Relaxed structures: P63/mmc InGaO3(0001) on R-3 ZnSnF6(01-12)

6 cells of InGaO3(0001) on 2 of ZnSnF6(01-12), with [01-10] along [01-1-1]; the film is strained by +0.4% and −4.7% in the plane and +2.0% along its normal. The learned potential PET-MAD placed the film on the substrate, for up to three pairs of terminations. DFT then relaxed up to 6 Å on each side of the interface, with the rest of the substrate held and the rest of the film rigid, and the same atoms of each slab alone.

The strained slab of P63/mmc InGaO3(0001) alone (18 Ga, 18 In and 54 O atoms), relaxed in r2SCAN+rVV10:
90
Lattice="0 5.4848 0 -10.0001 0 0 0 0 33.6" pbc="T T F"
O -9.191 5.086 7.093
O -5.858 5.086 7.093
O -2.525 5.086 7.093
Ga -7.525 5.036 7.785
Ga -4.191 5.036 7.785
Ga -0.858 5.037 7.785
O -7.523 4.55 9.539
O -4.19 4.55 9.539
O -0.856 4.55 9.539
O -9.189 1.697 9.584
O -5.856 1.697 9.583
O -2.522 1.697 9.583
In -7.522 2.615 10.576
In -4.189 2.615 10.576
In -0.856 2.615 10.576
In -9.189 5.428 10.769
In -5.856 5.428 10.769
In -2.523 5.428 10.769
O -9.189 3.544 11.724
O -5.856 3.544 11.724
O -2.523 3.544 11.724
O -7.523 0.808 11.798
O -4.189 0.808 11.798
O -0.856 0.808 11.798
Ga -7.522 0.858 13.734
Ga -4.189 0.858 13.734
Ga -0.856 0.858 13.734
O -7.522 2.726 13.736
O -4.189 2.726 13.736
O -0.856 2.726 13.736
Ga -9.189 3.6 13.734
Ga -5.856 3.6 13.734
Ga -2.523 3.6 13.734
O -9.189 5.469 13.736
O -5.856 5.469 13.736
O -2.522 5.469 13.736
O -7.523 0.822 15.709
O -4.19 0.822 15.709
O -0.856 0.822 15.709
O -9.19 3.564 15.709
O -5.856 3.564 15.709
O -2.523 3.564 15.709
In -7.523 2.672 16.801
In -4.19 2.672 16.801
In -0.856 2.672 16.801
In -9.19 5.415 16.801
In -5.856 5.415 16.801
In -2.523 5.415 16.801
O -9.19 1.78 17.893
O -5.857 1.78 17.893
O -2.523 1.78 17.893
O -7.523 4.523 17.893
O -4.19 4.523 17.893
O -0.857 4.523 17.893
Ga -9.189 1.741 19.868
Ga -5.856 1.741 19.868
Ga -2.522 1.741 19.868
O -7.522 2.615 19.868
O -4.189 2.615 19.868
O -0.855 2.615 19.868
Ga -7.522 4.484 19.868
Ga -4.189 4.484 19.868
Ga -0.855 4.484 19.868
O -9.189 5.357 19.868
O -5.855 5.357 19.868
O -2.522 5.357 19.868
O -9.189 1.786 21.804
O -5.855 1.786 21.804
O -2.522 1.786 21.804
O -7.522 4.526 21.876
O -4.189 4.526 21.876
O -0.855 4.526 21.876
In -7.522 2.645 22.839
In -4.189 2.645 22.839
In -0.855 2.645 22.839
In -9.188 5.46 23.018
In -5.854 5.46 23.018
In -2.521 5.46 23.018
O -7.521 0.886 24.005
O -4.188 0.886 24.005
O -0.854 0.886 24.005
O -9.188 3.528 24.062
O -5.855 3.528 24.062
O -2.522 3.528 24.062
Ga -9.191 3.127 25.84
Ga -5.858 3.127 25.84
Ga -2.524 3.127 25.84
O -7.524 3.068 26.536
O -4.191 3.068 26.536
O -0.858 3.068 26.536
